Relaxed structures: R3m InSe(0001) on F-43m CdS(111)A

4 cells of InSe(0001) on 4 of CdS(111)A, with [11-20] along [10-1]; the film is strained by +3.1% and +3.1% in the plane and −2.0% along its normal. The learned potential PET-MAD placed the film on the substrate, for up to three pairs of terminations. DFT then relaxed up to 6 Å on each side of the interface, with the rest of the substrate held and the rest of the film rigid, and the same atoms of each slab alone.

The strained slab of R3m InSe(0001) alone (24 In and 24 Se atoms), relaxed in r2SCAN+rVV10:
48
Lattice="8.2902 0 0 -4.1451 7.1795 0 0 0 35.84" pbc="T T F"
Se 0.011 0.009 7.053
Se 4.155 0.009 7.052
Se -2.062 3.599 7.052
Se 2.083 3.598 7.052
In 0.01 2.403 8.256
In 4.155 2.402 8.256
In -2.063 5.992 8.256
In 2.082 5.992 8.256
In 0.004 2.393 11.055
In 4.149 2.393 11.055
In -2.068 5.983 11.055
In 2.077 5.983 11.055
Se 0.004 0.001 12.254
Se 4.149 0.001 12.254
Se -2.069 3.591 12.254
Se 2.076 3.591 12.254
Se 2.076 1.2 15.316
Se 6.221 1.2 15.316
Se 0.003 4.79 15.316
Se 4.148 4.79 15.316
In 0.003 0.003 16.52
In 4.148 0.003 16.52
In -2.069 3.593 16.52
In 2.076 3.593 16.52
In 0.004 0.001 19.314
In 4.149 0.001 19.314
In -2.069 3.591 19.314
In 2.076 3.591 19.314
Se 2.076 1.197 20.517
Se 6.221 1.197 20.517
Se 0.004 4.787 20.517
Se 4.149 4.787 20.517
Se 0.003 2.397 23.579
Se 4.148 2.397 23.579
Se -2.07 5.987 23.579
Se 2.076 5.987 23.579
In 2.076 1.2 24.783
In 6.221 1.2 24.783
In 0.003 4.79 24.783
In 4.148 4.79 24.783
In 2.081 1.208 27.584
In 6.226 1.208 27.584
In 0.008 4.798 27.584
In 4.153 4.798 27.584
Se 0.008 2.404 28.788
Se 4.153 2.404 28.788
Se -2.064 5.994 28.788
Se 2.081 5.994 28.788

The interface (28 Cd, 24 In, 28 S and 24 Se atoms), relaxed in r2SCAN+rVV10:
104
Lattice="8.2902 0 0 -4.1451 7.1795 0 0 0 60.48" pbc="T T F"
S 4.142 2.344 6.955
S -2.031 6.013 6.958
S 2.023 6.007 6.956
Cd 4.143 0.003 7.909
Cd 5.827 3.816 7.945
Cd 4.139 6.735 7.947
Cd 2.458 3.814 7.951
S -0.002 0.014 10.438
S -2.066 3.585 10.438
S 2.059 3.585 10.441
S 4.142 0 10.474
Cd 2.086 1.189 11.28
Cd 6.199 1.188 11.279
Cd -0.005 4.804 11.28
Cd 4.142 4.788 11.298
S 2.072 1.197 13.822
S 6.218 1.197 13.822
S 0 4.786 13.822
S 4.145 4.786 13.822
Cd 0 2.393 14.668
Cd 4.145 2.393 14.668
Cd -2.073 5.983 14.668
Cd 2.072 5.983 14.668
S 0 2.393 17.206
S 4.145 2.393 17.206
S -2.073 5.983 17.206
S 2.072 5.983 17.206
Cd 0 0 18.052
Cd 4.145 0 18.052
Cd -2.073 3.59 18.052
Cd 2.072 3.59 18.052
S 0 0 20.59
S 4.145 0 20.59
S -2.073 3.59 20.59
S 2.072 3.59 20.59
Cd 2.072 1.197 21.437
Cd 6.218 1.197 21.437
Cd 0 4.786 21.437
Cd 4.145 4.786 21.437
S 2.072 1.197 23.975
S 6.218 1.197 23.975
S 0 4.786 23.975
S 4.145 4.786 23.975
Cd 0.003 2.391 24.723
Cd 4.144 2.391 24.729
Cd -2.071 5.985 24.728
Cd 2.075 5.981 25.067
S 0.01 2.385 27.228
S 4.151 2.387 27.235
S -2.066 5.976 27.234
Cd -2.063 3.581 27.534
S 2.076 5.978 27.778
Cd 0.168 0.085 28.386
Cd 3.99 0.086 28.395
Cd 2.08 3.397 28.388
S 2.076 1.19 29.75
Se -2.062 3.571 31.712
Se 2.084 3.657 31.838
Se 0.089 7.116 31.836
Se 4.085 7.12 31.836
In 0.009 2.377 32.952
In 4.156 2.374 32.951
In -2.06 5.964 32.951
In 2.088 5.964 33.129
In 0.007 2.374 35.77
In 4.156 2.374 35.77
In -2.063 5.961 35.77
In 2.082 5.963 35.85
Se 2.083 3.569 36.986
Se 6.228 3.569 36.986
Se 0.011 7.159 36.986
Se 4.156 7.159 36.986
Se 2.083 1.179 40.048
Se 6.228 1.179 40.048
Se 0.01 4.769 40.048
Se 4.155 4.769 40.048
In -2.062 3.572 41.252
In 2.083 3.572 41.252
In -4.135 7.161 41.252
In 0.01 7.161 41.252
In 2.083 3.57 44.047
In 6.228 3.57 44.047
In 0.011 7.159 44.047
In 4.156 7.159 44.047
Se 2.083 1.176 45.25
Se 6.228 1.176 45.25
Se 0.011 4.766 45.25
Se 4.156 4.766 45.25
Se 0.01 2.375 48.311
Se 4.155 2.375 48.311
Se -2.062 5.965 48.311
Se 2.083 5.965 48.311
In 2.083 1.178 49.515
In 6.228 1.178 49.515
In 0.01 4.768 49.515
In 4.155 4.768 49.515
In 2.088 1.187 52.317
In 6.233 1.187 52.317
In 0.015 4.776 52.317
In 4.16 4.776 52.317
Se 0.015 2.382 53.521
Se 4.16 2.382 53.521
Se -2.057 5.972 53.521
Se 2.088 5.972 53.521
